Relaxed surfaces of Ba3Sc2Cu6In2O5 (Pmm2)

Miller indices refer to the conventional cell with roughly a = 4.2 Å, b = 17.9 Å, c = 4.2 Å. A slab's termination, or an adsorbate's site, needn't be the most stable one. Unless it was free, the lattice is the bulk crystal's, which may come from another functional.

A (010) slab with Ba3Sc2O5 beyond the crystal's formula (Ba6Cu6In2O10Sc4), relaxed in r2SCAN:
28
Lattice="4.1507 0 0 0 4.2565 0 0 0 41.3392" pbc="T T F"
Ba 2.075 2.168 7.996
O 2.075 0.04 9.556
O 0 2.168 9.63
Sc 0 0.04 9.938
O 0 0.039 11.901
Ba 2.075 2.169 12.021
Sc 0 0.04 13.902
O 2.075 0.036 14.128
O 0 2.167 14.071
Ba 2.075 2.164 15.871
In 0 0.043 17.865
Cu 0 2.163 19.403
Cu 2.075 3.601 19.392
Cu 0 0.04 20.67
Cu 2.075 1.479 20.67
Cu 0 2.163 21.936
Cu 2.075 3.601 21.947
In 0 0.043 23.475
Ba 2.075 2.164 25.468
O 2.075 0.036 27.212
O 0 2.167 27.268
Sc 0 0.04 27.437
Ba 2.075 2.169 29.318
O 0 0.039 29.439
Sc 0 0.04 31.401
O 0 2.168 31.709
O 2.075 0.04 31.783
Ba 2.075 2.168 33.343

A (010) slab with Ba4O4 beyond the crystal's formula (Ba10Cu12In4O14Sc4), relaxed in r2SCAN:
44
Lattice="4.2565 0 0 0 8.3013 0 0 0 41.3392" pbc="T T F"
Ba 0.238 0.245 9.15
O 2.367 1.28 9.487
O 0.238 8.1 11.654
Ba 2.367 2.19 11.813
O 0.238 4.241 11.818
Ba 2.367 6.159 12.043
Sc 0.238 8.286 13.613
Sc 0.238 4.153 13.742
O 2.366 8.269 13.912
O 0.236 2.051 13.975
O 2.366 4.192 14.048
O 0.235 6.244 14.093
Ba 2.366 2.042 15.644
Ba 2.362 6.253 15.767
In 0.239 4.09 17.84
In 0.246 0.061 17.868
Cu 3.728 2.079 19.406
Cu 2.349 4.171 19.398
Cu 3.833 6.224 19.374
Cu 2.354 8.283 19.416
Cu 1.617 2.075 20.67
Cu 0.223 4.158 20.661
Cu 1.7 6.226 20.67
Cu 0.223 8.294 20.678
Cu 3.728 2.072 21.934
Cu 2.354 4.169 21.923
Cu 2.349 8.281 21.942
Cu 3.833 6.228 21.965
In 0.239 0.061 23.499
In 0.246 4.09 23.471
Ba 2.362 6.199 25.572
Ba 2.366 2.108 25.696
O 0.235 6.208 27.246
O 2.366 8.26 27.291
O 0.236 2.1 27.364
O 2.366 4.183 27.427
Sc 0.238 8.299 27.597
Sc 0.238 4.166 27.727
Ba 2.367 6.293 29.296
Ba 2.367 1.961 29.526
O 0.238 8.211 29.521
O 0.238 4.352 29.685
O 2.367 2.87 31.852
Ba 0.238 3.906 32.189
